Relaxed structures: GaAs0.3125Sb0.6875/In0.125Al0.875As0.4375Sb0.5625 on GaSb(001)

Each layer is strained to the substrate's lattice, and an alloy is one quasirandom cell.

A superlattice of the two layers (Al20As20Ga24In4Sb28), relaxed in r2SCAN:
96
Lattice="8.6394 0 0 0 8.6394 0 0 0 35.1065" pbc="T T T"
Ga 0.026 4.237 0.687
Ga 4.31 4.289 0.745
Ga 4.256 0.027 0.826
Ga 0.083 0.065 0.814
As 2.151 0.002 2.228
Sb 2.142 4.314 2.233
Sb 6.513 4.297 2.221
Sb 6.504 0.021 2.295
Ga 2.085 2.065 3.644
Ga 2.145 6.568 3.677
Ga 6.581 2.187 3.781
Ga 6.501 6.454 3.77
As 0.052 2.16 5.108
Sb 4.292 2.162 5.123
As 0.035 6.483 5.086
As 4.291 6.476 5.068
Ga 0.015 8.632 6.41
Ga 0.107 4.334 6.47
Ga 4.21 4.428 6.532
Ga 4.315 8.527 6.475
As 2.147 4.35 7.94
Sb 6.498 8.621 7.942
Sb 6.489 4.346 7.955
Sb 2.15 8.625 7.956
Ga 2.157 2.272 9.36
Ga 2.14 6.383 9.387
Ga 6.477 2.147 9.46
Ga 6.499 6.501 9.495
Sb 0.029 2.168 10.961
Sb 4.284 2.162 10.952
Sb 0.037 6.478 10.96
Sb 4.284 6.484 10.953
Ga 4.189 0.001 12.527
Ga 4.325 4.324 12.46
Ga 8.63 4.342 12.468
Ga 0.125 8.62 12.504
Sb 6.496 8.619 13.93
Sb 2.157 4.336 13.951
Sb 6.476 4.347 13.992
As 2.136 8.625 13.991
Ga 2.078 2.087 15.359
Ga 6.578 2.14 15.426
Ga 2.165 6.549 15.447
Ga 6.458 6.51 15.544
Sb 4.309 2.134 16.816
As 0.021 2.219 16.78
As 0.025 6.428 16.809
As 4.275 6.529 16.893
Al 0.006 4.319 18.157
Al 4.307 4.407 18.228
In 0.067 0.009 18.285
Al 4.223 8.582 18.328
Sb 2.145 4.23 19.736
As 2.245 0.098 19.787
Sb 6.486 4.319 19.775
Sb 6.389 8.631 19.847
Al 2.186 2.055 21.303
In 2.227 6.568 21.271
Al 6.465 2.147 21.37
Al 6.385 6.477 21.354
As 0.016 2.088 22.678
As 4.31 2.118 22.694
As 4.388 6.514 22.8
Sb 8.566 6.506 22.852
Al 4.322 4.294 23.97
Al 4.335 0.025 24.141
Al 0.004 4.144 24.093
Al 8.63 0.134 24.257
As 2.2 0.047 25.531
As 6.441 0.056 25.548
Sb 2.21 4.281 25.545
Sb 6.433 4.27 25.569
Al 2.181 6.593 26.91
Al 6.453 6.61 26.933
Al 6.34 2.035 27.043
Al 2.286 2.055 27.023
Sb 8.632 2.176 28.413
Sb 0.009 6.466 28.437
As 4.31 2.089 28.482
Sb 4.304 6.531 28.52
Al 4.335 4.171 29.863
Al 4.235 0.137 30.021
Al 8.605 4.304 29.983
In 0.079 0.02 30.161
Sb 2.193 4.184 31.424
Sb 6.425 4.272 31.547
Sb 6.344 0.034 31.632
As 2.307 0.146 31.561
In 2.327 6.537 32.933
Al 2.196 2.09 33.087
Al 6.308 6.471 33.079
Al 6.466 2.149 33.202
As 0.044 2.116 34.45
Sb 8.598 6.505 34.422
As 4.295 2.146 34.505
As 4.37 6.487 34.599
